Relaxed structures from a DFT study of an N dangling bond (backed by two Si) near the interface of Si3N4 on the polar faces of GaN

They can include metastable forms and reference structures, such as a clean host or a free molecule. Learned potentials proposed many of the starting structures, and made any amorphous part.

A reaction's end (Ga75H20N146Si50, net moment 1 μB), relaxed in HSE06:
291
Lattice="11.4786 0 0 -0.4415 11.4701 0 -0.2932 -0.2245 23.9293" pbc="T T T"
H 7.253 10.29 0.021
N 10.163 1.234 0.441
N 0.031 6.633 0.542
N 9.187 4.407 0.684
N 6.996 1.966 0.816
N 3.84 2.715 0.832
N 0.765 3.568 0.83
N 6.134 4.983 0.764
N 2.167 8.858 0.837
N 10.539 9.637 0.791
N 4.303 11.09 0.768
N 1.687 0.433 0.859
N 3.058 5.778 0.886
N 8.307 7.358 0.931
N 5.267 8.08 0.901
N 7.419 10.402 1.009
Ga 8.742 2.5 1.25
Ga 9.232 10.974 1.318
Ga 6.53 0.27 1.444
Ga 3.377 0.903 1.449
Ga 0.405 1.683 1.357
Ga 5.692 3.174 1.406
Ga 10.955 4.876 1.413
Ga 4.755 6.262 1.419
Ga 1.782 7.031 1.368
Ga 10.136 7.841 1.354
Ga 0.841 10.183 1.394
Ga 2.584 4.083 1.464
Ga 7.848 5.562 1.459
Ga 3.918 9.34 1.491
Ga 7.001 8.615 1.564
N 0.355 1.741 3.337
N 8.799 2.504 3.27
N 10.969 4.831 3.336
N 10.107 7.845 3.316
N 9.22 10.937 3.299
N 6.534 0.193 3.4
N 3.477 0.946 3.403
N 5.654 3.26 3.369
N 2.57 3.998 3.408
N 7.877 5.547 3.38
N 4.817 6.315 3.389
N 1.692 7.088 3.355
N 3.91 9.363 3.412
N 0.815 10.121 3.367
N 7.004 8.611 3.468
Ga 1.683 0.451 3.983
Ga 10.092 1.236 3.991
Ga 7.013 1.994 3.953
Ga 3.902 2.732 4.028
Ga 0.803 3.508 3.998
Ga 9.213 4.266 3.981
Ga 6.104 5.027 4.021
Ga 3.025 5.803 3.98
Ga -0.051 6.599 4.018
Ga 8.352 7.332 4.019
Ga 2.123 8.86 4.023
Ga 10.53 9.645 3.978
Ga 7.456 10.426 4.008
Ga 5.229 8.082 4.059
Ga 4.345 11.156 4.055
N 7.007 1.982 5.929
N 9.215 4.271 5.934
N 3.022 5.8 5.948
N 10.528 9.642 5.938
N 1.688 0.453 5.959
N 10.093 1.219 5.956
N 3.902 2.738 5.979
N 0.809 3.506 5.955
N 6.115 5.028 5.964
N -0.066 6.577 5.965
N 8.343 7.339 5.96
N 5.227 8.09 5.994
N 2.131 8.869 5.972
N 7.454 10.409 5.96
N 4.343 11.154 6
Ga 6.56 0.204 6.598
Ga 3.446 0.96 6.621
Ga 0.38 1.727 6.622
Ga 8.762 2.488 6.584
Ga 5.674 3.238 6.592
Ga 2.577 4.019 6.6
Ga 10.98 4.783 6.592
Ga 7.884 5.547 6.565
Ga 4.783 6.293 6.601
Ga 1.713 7.079 6.595
Ga 10.103 7.872 6.602
Ga 7.004 8.619 6.577
Ga 3.895 9.366 6.613
Ga 0.809 10.147 6.618
Ga 9.216 10.907 6.61
N 8.758 2.49 8.538
N 5.666 3.229 8.545
N 10.992 4.783 8.545
N 7.879 5.557 8.504
N 1.718 7.078 8.538
N 6.996 8.619 8.523
N 6.548 0.187 8.561
N 3.446 0.959 8.578
N 0.389 1.721 8.596
N 2.578 4.011 8.56
N 4.786 6.279 8.55
N 10.108 7.896 8.552
N 3.893 9.348 8.553
N 0.816 10.14 8.59
N 9.214 10.902 8.571
Ga 9.205 4.293 9.129
Ga -0.055 6.593 9.14
Ga 8.334 7.346 9.121
Ga 5.234 8.072 9.142
Ga 10.086 1.221 9.193
Ga 6.993 1.972 9.187
Ga 3.897 2.742 9.218
Ga 0.834 3.507 9.241
Ga 6.127 5.009 9.16
Ga 3.013 5.79 9.206
Ga 2.133 8.85 9.219
Ga 7.444 10.389 9.187
Ga 4.319 11.133 9.176
Ga 1.706 0.434 9.28
Ga 10.546 9.671 9.282
N 8.343 7.366 11.037
N 10.062 1.234 11.133
N 9.198 4.331 11.053
N 6.141 4.972 11.114
N -0.061 6.625 11.06
N 5.245 8.031 11.08
N 4.28 11.079 11.113
N 6.992 1.952 11.157
N 3.896 2.745 11.176
N 0.829 3.521 11.24
N 3.004 5.787 11.157
N 2.145 8.82 11.177
N 7.431 10.383 11.158
N 1.716 0.417 11.261
N 10.553 9.732 11.315
Ga 6.478 0.146 11.712
Ga 8.774 2.555 11.698
Ga 10.959 4.858 11.655
Ga 7.872 5.613 11.717
Ga 4.797 6.236 11.714
Ga 10.089 7.887 11.732
Ga 6.997 8.574 11.705
Ga 3.93 9.267 11.747
Ga 0.351 1.703 11.846
Ga 5.666 3.205 11.776
Ga 1.672 7.041 11.818
Ga 3.489 0.948 11.861
Ga 2.604 4.035 11.933
Ga 9.129 10.991 11.862
Ga 0.928 10.092 12.002
H 3.744 1.097 13.445
H 0.205 1.522 13.39
N 6.12 -0.002 13.547
N 8.944 2.942 13.55
N 10.79 5.19 13.588
N 8.081 5.763 13.633
N 5.006 6.075 13.614
N 9.992 7.805 13.629
N 6.978 8.26 13.594
N 1.398 7.11 13.743
N 4.055 8.659 13.74
N 2.953 4.227 13.828
N 9.037 -0.012 13.936
N 5.571 3.108 13.889
N 1.557 9.792 13.949
H -0.025 4.526 14.012
H 6.54 3.365 14.111
Si 9.15 4.562 14.081
H 4.263 9.591 14.125
Si 8.398 7.403 14.151
Si 5.492 7.588 14.196
Si -0.225 6.825 14.266
Si 4.551 4.624 14.376
H 0.445 2.659 14.469
Si 2.379 8.323 14.48
H 9.334 10.967 14.489
Si 5.63 1.32 14.581
Si 6.974 11.165 14.618
Si 8.85 1.705 14.712
N 0.538 3.402 15.164
Si 0.885 10.579 15.238
N 7.272 1.359 15.286
Si 2.149 3.917 15.297
N 1.527 0.786 15.47
N 9.195 4.318 15.748
N 10.672 10.644 15.679
N 4.669 0.463 15.89
N 10.109 1.832 15.907
N 3.298 2.731 15.924
N 5.694 7.638 15.905
N 8.468 7.85 15.856
N 6.594 10.165 15.924
N -0.394 6.783 16.015
N 4.687 4.793 16.102
Si 10.603 3.458 16.183
N 2.808 8.04 16.168
Si -0.083 0.804 16.279
Si 3.021 1.117 16.262
H 9.031 5.107 16.357
N 1.944 5.259 16.416
Si 7.038 8.579 16.438
Si 9.807 7.587 16.899
Si 4.379 7.933 16.898
N 1.296 10.03 16.877
Si 5.286 10.866 16.916
Si 4.501 3.32 17.038
H 6.419 2.074 17.067
Si 3.445 5.4 17.212
Si 0.484 5.754 17.163
Si -0.35 10.208 17.302
N 4.25 9.584 17.512
N 11.061 4.22 17.617
Si 2.514 9.173 17.589
N 5.69 2.35 17.727
H 6.813 6.053 17.847
N 2.636 1.458 17.867
N 10.315 8.918 17.935
N -0.142 0.322 17.992
N 9.402 6.44 18.095
N 4.071 6.707 18.098
N 6.856 0.12 18.168
N 3.501 4.042 18.246
N 7.087 8.768 18.15
N 0.603 6.752 18.591
H 8.739 2.151 18.695
Si 7.932 5.997 18.802
Si 7.378 10.361 18.873
Si 2.668 2.745 18.954
N 9.657 2.215 19.122
Si 10.065 3.897 19.059
Si 5.916 1.276 19.151
N 8.359 4.433 19.344
N 2.112 8.854 19.318
Si 10.378 0.69 19.408
Si 10.567 6.524 19.381
N 8.985 10.679 19.492
Si 10.115 9.305 19.633
Si 6.505 8.129 19.717
Si 4.279 6.281 19.821
N 4.989 -0.057 19.945
Si 1.605 7.278 19.937
N 1.295 3.05 19.971
N 3.812 2.304 20.131
N 10.93 4.99 20.082
N 5.434 4.91 20.184
N 2.567 5.878 20.276
N 7.501 6.865 20.251
N 9.896 7.786 20.32
N 4.898 7.932 20.264
N 6.646 9.759 20.31
N 6.402 2.484 20.363
Si 7.113 4.052 20.441
N 2.149 0.342 20.452
Si 1.722 10.086 20.539
Si 1.126 4.673 20.616
N -0.017 9.9 20.575
Si 3.777 0.737 20.788
Si 4.9 3.369 20.758
Si 4.786 9.749 20.79
Si 1.138 1.61 21.035
N 11 0.938 21.131
H -0.375 10.711 21.092
N 0.695 7.371 21.55
Si 8.692 7.38 21.471
H 0.155 8.233 21.502
N 3.139 9.907 21.644
Si 7.263 10.097 21.91
N 8.375 0.283 22.146
N 7.368 4.304 22.177
N 0.775 4.836 22.325
N 8.196 8.747 22.324
N 4.523 3.634 22.416
N 9.545 6.032 22.363
N 5.53 10.153 22.391
H 7.573 0.828 22.479
N 4.071 0.939 22.466
Si 9.814 1.259 22.497
N 1.678 2.303 22.529
N 10.125 3.035 22.521
H 5.494 6.12 22.569
Si -0.168 6.24 22.644
Si 8.973 4.399 22.838
Si 5.79 4.722 22.942
Si 4.051 10.832 22.945
Si 3.428 2.407 23.038
Si 0.383 3.353 23.037
H 1.925 8.634 23.746
H 10.176 9.396 23.702
H 5.016 7.906 23.812
H 7.964 7.29 23.851
